Relaxed structures: P4/nmm CuMnAs(110) on P-3m1 MgCl2(0001)

2 cells of CuMnAs(110) on 6 of MgCl2(0001), with [001] along [1-100]; the film is strained by +1.5% and −0.1% in the plane and −0.8% along its normal. The learned potential PET-MAD placed the film on the substrate, for up to three pairs of terminations. DFT then relaxed up to 6 Å on each side of the interface, with the rest of the substrate held and the rest of the film rigid, and the same atoms of each slab alone.

The interface (20 As, 48 Cl, 20 Cu, 24 Mg and 20 Mn atoms), relaxed in r2SCAN+rVV10:
132
Lattice="0 6.261 0 -10.8443 0 0 0 0 50.4" pbc="T T F"
Cl -9.04 1.04 7.584
Cl -5.426 1.04 7.584
Cl -1.811 1.04 7.584
Cl -7.233 4.17 7.584
Cl -3.618 4.17 7.584
Cl -0.004 4.17 7.584
Mg -9.043 3.126 8.962
Mg -5.429 3.126 8.962
Mg -1.814 3.126 8.962
Mg -7.236 6.256 8.962
Mg -3.621 6.256 8.962
Mg -0.007 6.256 8.962
Cl -7.234 2.082 10.326
Cl -3.62 2.082 10.326
Cl -0.005 2.082 10.326
Cl -9.042 5.213 10.326
Cl -5.427 5.213 10.326
Cl -1.812 5.213 10.326
Cl -9.037 1.044 13.42
Cl -5.422 1.044 13.42
Cl -1.807 1.044 13.42
Cl -7.229 4.174 13.42
Cl -3.615 4.174 13.42
Cl 0 4.174 13.42
Mg -7.229 0 14.786
Mg -3.615 0 14.786
Mg 0 0 14.786
Mg -9.037 3.13 14.786
Mg -5.422 3.13 14.786
Mg -1.807 3.13 14.786
Cl -7.229 2.087 16.152
Cl -3.615 2.087 16.152
Cl 0 2.087 16.152
Cl -9.037 5.218 16.152
Cl -5.422 5.218 16.152
Cl -1.807 5.218 16.152
Cl -9.037 1.044 19.264
Cl -5.422 1.044 19.264
Cl -1.807 1.044 19.264
Cl -7.229 4.174 19.264
Cl -3.615 4.174 19.264
Cl 0 4.174 19.264
Mg -7.229 0 20.63
Mg -3.615 0 20.63
Mg 0 0 20.63
Mg -9.037 3.13 20.63
Mg -5.422 3.13 20.63
Mg -1.807 3.13 20.63
Cl -7.229 2.087 21.996
Cl -3.615 2.087 21.996
Cl 0 2.087 21.996
Cl -9.037 5.218 21.996
Cl -5.422 5.218 21.996
Cl -1.807 5.218 21.996
Cl -8.969 1.021 24.908
Cl -0.021 4.15 24.875
Cl -1.892 1.03 24.991
Cl -7.127 4.164 25.063
Cl -5.386 1.057 25.185
Cl -3.673 4.175 25.15
Mg -9.034 3.122 26.236
Mg -10.836 6.251 26.198
Mg -1.786 3.123 26.341
Mg -7.239 6.252 26.424
Mg -3.592 6.25 26.537
Mg -5.422 3.12 26.605
Cl -10.805 2.053 27.576
Cl -9.1 5.186 27.613
Cl -1.691 5.2 27.706
Cl -7.343 2.079 27.781
Cl -3.515 2.091 27.883
Cl -5.457 5.237 27.925
As -5.684 2.142 30.956
As -0.266 2.138 30.969
As -8.393 5.385 30.967
As -2.978 5.381 30.963
Mn -8.4 1.601 31.125
Mn -2.974 1.601 31.115
Mn -5.685 5.92 31.112
Mn -0.262 5.92 31.131
Cu -9.752 3.761 32.208
Cu -7.042 3.756 32.205
Cu -4.33 3.757 32.206
Cu -1.619 3.763 32.209
Mn -5.684 1.653 33.53
Mn -0.266 1.653 33.542
Mn -8.392 5.866 33.54
Mn -2.979 5.866 33.535
As -8.397 2.126 33.675
As -2.974 2.126 33.672
As -5.686 5.392 33.67
As -0.263 5.393 33.677
Cu -9.752 3.759 34.93
Cu -7.039 3.758 34.928
Cu -4.331 3.759 34.928
Cu -1.621 3.759 34.929
Mn -8.397 1.632 36.245
Mn -2.975 1.632 36.245
As -5.686 2.106 36.245
As -0.264 2.106 36.245
As -8.397 5.412 36.245
As -2.975 5.412 36.245
Mn -5.686 5.886 36.245
Mn -0.264 5.886 36.245
Cu -9.752 3.759 37.571
Cu -7.041 3.759 37.571
Cu -4.33 3.759 37.571
Cu -1.619 3.759 37.571
Mn -5.686 1.632 38.896
Mn -0.264 1.632 38.896
As -8.397 2.106 38.896
As -2.975 2.106 38.896
As -5.686 5.412 38.896
As -0.264 5.412 38.896
Mn -8.397 5.886 38.896
Mn -2.975 5.886 38.896
Cu -9.752 3.759 40.221
Cu -7.041 3.759 40.221
Cu -4.33 3.759 40.221
Cu -1.619 3.759 40.221
Mn -8.397 1.632 41.546
Mn -2.975 1.632 41.546
As -5.686 2.106 41.546
As -0.264 2.106 41.546
As -8.397 5.412 41.546
As -2.975 5.412 41.546
Mn -5.686 5.886 41.546
Mn -0.264 5.886 41.546
Cu -9.752 3.759 42.871
Cu -7.041 3.759 42.871
Cu -4.33 3.759 42.871
Cu -1.619 3.759 42.871

The strained slab of P4/nmm CuMnAs(110) alone (20 As, 20 Cu and 20 Mn atoms), relaxed in r2SCAN+rVV10:
60
Lattice="0 6.261 0 -10.8443 0 0 0 0 25.6" pbc="T T F"
As -5.681 2.141 6.811
As -0.259 2.141 6.811
As -8.392 5.369 6.811
As -2.97 5.369 6.811
Mn -8.392 1.593 7.005
Mn -2.97 1.593 7.005
Mn -5.681 5.918 7.006
Mn -0.258 5.918 7.006
Cu -9.748 3.755 8.098
Cu -7.037 3.755 8.098
Cu -4.326 3.755 8.098
Cu -1.615 3.755 8.098
Mn -5.683 1.651 9.405
Mn -0.26 1.651 9.405
Mn -8.393 5.859 9.404
Mn -2.971 5.859 9.404
As -8.394 2.123 9.563
As -2.971 2.123 9.563
As -5.683 5.387 9.564
As -0.26 5.387 9.564
Cu -9.75 3.755 10.825
Cu -7.039 3.755 10.825
Cu -4.328 3.755 10.825
Cu -1.617 3.755 10.825
Mn -8.397 1.628 12.138
Mn -2.974 1.628 12.138
As -5.686 2.102 12.138
As -0.263 2.102 12.138
As -8.397 5.408 12.138
As -2.974 5.408 12.138
Mn -5.686 5.882 12.138
Mn -0.263 5.882 12.138
Cu -9.752 3.755 13.463
Cu -7.041 3.755 13.463
Cu -4.33 3.755 13.463
Cu -1.619 3.755 13.463
Mn -5.686 1.628 14.788
Mn -0.263 1.628 14.788
As -8.397 2.102 14.788
As -2.974 2.102 14.788
As -5.686 5.408 14.788
As -0.263 5.408 14.788
Mn -8.397 5.882 14.788
Mn -2.974 5.882 14.788
Cu -9.752 3.755 16.113
Cu -7.041 3.755 16.113
Cu -4.33 3.755 16.113
Cu -1.619 3.755 16.113
Mn -8.397 1.628 17.438
Mn -2.974 1.628 17.438
As -5.686 2.102 17.438
As -0.263 2.102 17.438
As -8.397 5.408 17.438
As -2.974 5.408 17.438
Mn -5.686 5.882 17.438
Mn -0.263 5.882 17.438
Cu -9.752 3.755 18.763
Cu -7.041 3.755 18.763
Cu -4.33 3.755 18.763
Cu -1.619 3.755 18.763

The interface (20 As, 48 Cl, 20 Cu, 24 Mg and 20 Mn atoms), relaxed in r2SCAN+rVV10:
132
Lattice="0 6.261 0 -10.8443 0 0 0 0 48" pbc="T T F"
Cl -9.04 1.04 6.718
Cl -5.426 1.04 6.718
Cl -1.811 1.04 6.718
Cl -7.233 4.17 6.718
Cl -3.618 4.17 6.718
Cl -0.004 4.17 6.718
Mg -9.043 3.126 8.096
Mg -5.429 3.126 8.096
Mg -1.814 3.126 8.096
Mg -7.236 6.256 8.096
Mg -3.621 6.256 8.096
Mg -0.007 6.256 8.096
Cl -7.234 2.082 9.46
Cl -3.62 2.082 9.46
Cl -0.005 2.082 9.46
Cl -9.042 5.213 9.46
Cl -5.427 5.213 9.46
Cl -1.812 5.213 9.46
Cl -9.037 1.044 12.554
Cl -5.422 1.044 12.554
Cl -1.807 1.044 12.554
Cl -7.229 4.174 12.554
Cl -3.615 4.174 12.554
Cl 0 4.174 12.554
Mg -7.229 0 13.92
Mg -3.615 0 13.92
Mg 0 0 13.92
Mg -9.037 3.13 13.92
Mg -5.422 3.13 13.92
Mg -1.807 3.13 13.92
Cl -7.229 2.087 15.286
Cl -3.615 2.087 15.286
Cl 0 2.087 15.286
Cl -9.037 5.218 15.286
Cl -5.422 5.218 15.286
Cl -1.807 5.218 15.286
Cl -9.037 1.044 18.398
Cl -5.422 1.044 18.398
Cl -1.807 1.044 18.398
Cl -7.229 4.174 18.398
Cl -3.615 4.174 18.398
Cl 0 4.174 18.398
Mg -7.229 0 19.765
Mg -3.615 0 19.765
Mg 0 0 19.765
Mg -9.037 3.13 19.765
Mg -5.422 3.13 19.765
Mg -1.807 3.13 19.765
Cl -7.229 2.087 21.131
Cl -3.615 2.087 21.131
Cl 0 2.087 21.131
Cl -9.037 5.218 21.131
Cl -5.422 5.218 21.131
Cl -1.807 5.218 21.131
Cl -1.815 1.021 24.145
Cl -7.237 4.167 24.138
Cl -3.626 4.165 24.131
Cl -0.001 4.166 24.134
Cl -9.048 1.03 24.163
Cl -5.425 1.029 24.161
Mg -9.043 3.132 25.506
Mg -5.429 3.133 25.503
Mg -1.815 3.131 25.481
Mg -7.236 6.233 25.532
Mg -3.619 6.233 25.531
Mg -0.011 6.235 25.532
Cl -7.233 2.071 26.866
Cl -3.604 2.083 26.866
Cl -0.028 2.085 26.868
Cl -9.046 5.194 26.897
Cl -5.428 5.193 26.896
Cl -1.814 5.194 26.888
Cu -3.207 2.007 29.574
Cu -0.516 2.004 29.58
Cu -8.649 2.026 29.662
Cu -5.915 2.028 29.655
As -9.995 0.333 30.498
As -4.57 0.335 30.497
As -7.282 3.708 30.506
As -1.86 3.687 30.495
Mn -10.002 4.09 30.697
Mn -4.562 4.09 30.693
Mn -7.282 6.205 30.714
Mn -1.861 6.201 30.673
Cu -8.636 2.015 32.131
Cu -5.929 2.015 32.127
Cu -3.219 2.013 32.09
Cu -0.501 2.013 32.093
As -1.86 0.35 33.334
As -9.997 3.683 33.344
As -4.568 3.683 33.342
Mn -7.282 4.118 33.281
Mn -1.86 4.117 33.269
Mn -9.997 6.173 33.276
Mn -4.567 6.173 33.276
As -7.282 0.343 33.352
Cu -8.638 2.015 34.665
Cu -5.927 2.015 34.665
Cu -3.216 2.015 34.665
Cu -0.504 2.015 34.665
As -9.993 0.362 35.99
As -4.571 0.362 35.99
As -7.282 3.668 35.99
As -1.86 3.668 35.99
Mn -9.993 4.142 35.99
Mn -4.571 4.142 35.99
Mn -7.282 6.149 35.99
Mn -1.86 6.149 35.99
Cu -8.638 2.015 37.315
Cu -5.927 2.015 37.315
Cu -3.216 2.015 37.315
Cu -0.504 2.015 37.315
As -7.282 0.362 38.641
As -1.86 0.362 38.641
As -9.993 3.668 38.641
As -4.571 3.668 38.641
Mn -7.282 4.142 38.641
Mn -1.86 4.142 38.641
Mn -9.993 6.149 38.641
Mn -4.571 6.149 38.641
Cu -8.638 2.015 39.966
Cu -5.927 2.015 39.966
Cu -3.216 2.015 39.966
Cu -0.504 2.015 39.966
As -9.993 0.362 41.291
As -4.571 0.362 41.291
As -7.282 3.668 41.291
As -1.86 3.668 41.291
Mn -9.993 4.142 41.291
Mn -4.571 4.142 41.291
Mn -7.282 6.149 41.291
Mn -1.86 6.149 41.291

The strained slab of P4/nmm CuMnAs(110) alone (20 As, 20 Cu and 20 Mn atoms), relaxed in r2SCAN+rVV10:
60
Lattice="0 6.261 0 -10.8443 0 0 0 0 25.6" pbc="T T F"
Cu -8.646 2.012 7.078
Cu -5.934 2.012 7.077
Cu -3.223 2.012 7.078
Cu -0.512 2.012 7.077
As -10.001 0.337 7.949
As -4.579 0.337 7.949
As -7.289 3.688 7.948
As -1.867 3.688 7.948
Mn -10 4.085 8.16
Mn -4.578 4.085 8.16
Mn -7.289 6.201 8.161
Mn -1.867 6.201 8.161
Cu -8.643 2.012 9.572
Cu -5.931 2.013 9.572
Cu -3.22 2.012 9.572
Cu -0.509 2.013 9.572
As -7.285 0.345 10.81
As -1.863 0.345 10.81
As -9.996 3.681 10.81
As -4.574 3.681 10.81
Mn -7.285 4.113 10.755
Mn -1.863 4.113 10.755
Mn -9.996 6.173 10.756
Mn -4.574 6.173 10.756
Cu -8.638 2.014 12.138
Cu -5.927 2.014 12.138
Cu -3.216 2.014 12.138
Cu -0.504 2.014 12.138
As -9.993 0.361 13.463
As -4.571 0.361 13.463
As -7.282 3.667 13.463
As -1.86 3.667 13.463
Mn -9.993 4.141 13.463
Mn -4.571 4.141 13.463
Mn -7.282 6.148 13.463
Mn -1.86 6.148 13.463
Cu -8.638 2.014 14.788
Cu -5.927 2.014 14.788
Cu -3.216 2.014 14.788
Cu -0.504 2.014 14.788
As -7.282 0.361 16.113
As -1.86 0.361 16.113
As -9.993 3.667 16.113
As -4.571 3.667 16.113
Mn -7.282 4.141 16.113
Mn -1.86 4.141 16.113
Mn -9.993 6.148 16.113
Mn -4.571 6.148 16.113
Cu -8.638 2.014 17.438
Cu -5.927 2.014 17.438
Cu -3.216 2.014 17.438
Cu -0.504 2.014 17.438
As -9.993 0.361 18.763
As -4.571 0.361 18.763
As -7.282 3.667 18.763
As -1.86 3.667 18.763
Mn -9.993 4.141 18.763
Mn -4.571 4.141 18.763
Mn -7.282 6.148 18.763
Mn -1.86 6.148 18.763
